Relaxed crystal structures

Ba2Be2Al2O7 (P312), relaxed in r2SCAN:
{"group": "P312", "cell": {"a": 5.135, "c": 8.231}, "sites": [["Ba", "1a", 0, 0, 0], ["Ba", "1b", 0, 0, 0.5], ["Al", "2h", "1/3", "2/3", 0.2869], ["Be", "2i", "2/3", "1/3", 0.2303], ["O", "1d", "1/3", "2/3", 0.5], ["O", "6l", 0.3854, 0.3675, 0.23]]}

Ba2Be2ZrO6 (C2/m), relaxed in r2SCAN:
{"group": "C2/m", "cell": {"a": 9.653, "b": 5.533, "c": 6.361, "beta": 119.24}, "sites": [["Ba", "4i", 0.2172, 0, 0.6733], ["Be", "4i", 0.4233, 0, 0.2383], ["Zr", "2a", 0, 0, 0], ["O", "4i", 0.2493, 0, 0.1854], ["O", "8j", 0.0077, 0.2599, 0.2474]]}

Ba2Be2ThO6 (C2/m), relaxed in r2SCAN:
{"group": "C2/m", "cell": {"a": 9.92, "b": 5.683, "c": 6.756, "beta": 119.47}, "sites": [["Ba", "4i", 0.2088, 0, 0.6728], ["Be", "4i", 0.4411, 0, 0.2495], ["Th", "2a", 0, 0, 0], ["O", "4i", 0.2641, 0, 0.1548], ["O", "8j", 0.0309, 0.2665, 0.2797]]}

BaAl2ZrO6 (C2/c), relaxed in r2SCAN:
{"group": "C2/c", "cell": {"a": 5.688, "b": 9.85, "c": 20.581, "beta": 100.11}, "sites": [["Zr", "4e", 0, 0.3351, 0.25], ["Zr", "4e", 0, 0.6752, 0.25], ["Ba", "8f", 0.9751, 0.1709, 0.441], ["Al", "8f", 0.4556, 0.0051, 0.3958], ["Al", "8f", 0.9426, 0.8358, 0.3914], ["O", "8f", 0.832, 0.2157, 0.3088], ["O", "8f", 0.446, 0.0102, 0.31], ["O", "8f", 0.8411, 0.8128, 0.3081], ["O", "8f", 0.476, 0.1728, 0.4283], ["O", "8f", 0.2061, 0.9258, 0.4187], ["O", "8f", 0.7224, 0.9171, 0.4287]]}
